Relaxed surfaces of Hf2AlN (P63/mmc)

Miller indices refer to the conventional cell with roughly a = 3.2 Å, c = 14.0 Å. A slab's termination, or an adsorbate's site, needn't be the most stable one. Unless it was free, the lattice is the bulk crystal's, which may come from another functional.

A (0001) slab with Hf2N beyond the crystal's formula (2 Al, 6 Hf and 3 N atoms), relaxed in r2SCAN+rVV10:
11
Lattice="3.176 0 0 -1.588 2.7505 0 0 0 31.7637" pbc="T T F"
Hf 1.588 0.917 7.51
N 0 0 8.773
Hf 0 1.834 10.032
Al 1.588 0.917 12.324
Hf 0 1.834 14.601
N 0 0 15.882
Hf 1.588 0.917 17.163
Al 0 1.834 19.44
Hf 1.588 0.917 21.732
N 0 0 22.99
Hf 0 1.834 24.253

A (0001) slab with Al beyond the crystal's formula (3 Al, 4 Hf and 2 N atoms), relaxed in r2SCAN+rVV10:
9
Lattice="3.176 0 0 -1.588 2.7505 0 0 0 29.2127" pbc="T T F"
Al 1.588 0.917 7.509
Hf 0 1.834 9.773
N 0 0 11.056
Hf 1.588 0.917 12.336
Al 0 1.834 14.606
Hf 1.588 0.917 16.877
N 0 0 18.157
Hf 0 1.834 19.439
Al 1.588 0.917 21.703

A (0001) slab (4 Al, 8 Hf and 4 N atoms), relaxed in r2SCAN+rVV10:
16
Lattice="3.176 0 0 0 5.501 0 0 0 29.2127" pbc="T T F"
Al 1.588 3.919 7.558
Hf 1.588 1.035 9.731
Hf 0 3.751 9.809
N 0 0.106 11.027
N 1.588 2.829 11.089
Hf 0 1.919 12.322
Hf 1.588 4.681 12.318
Al 1.588 1.01 14.609
Al 0 3.761 14.604
Hf 0 1.931 16.894
Hf 1.588 4.67 16.891
N 0 0.078 18.124
N 1.588 2.857 18.186
Hf 1.588 1 19.404
Hf 0 3.786 19.481
Al 0 1.169 21.655
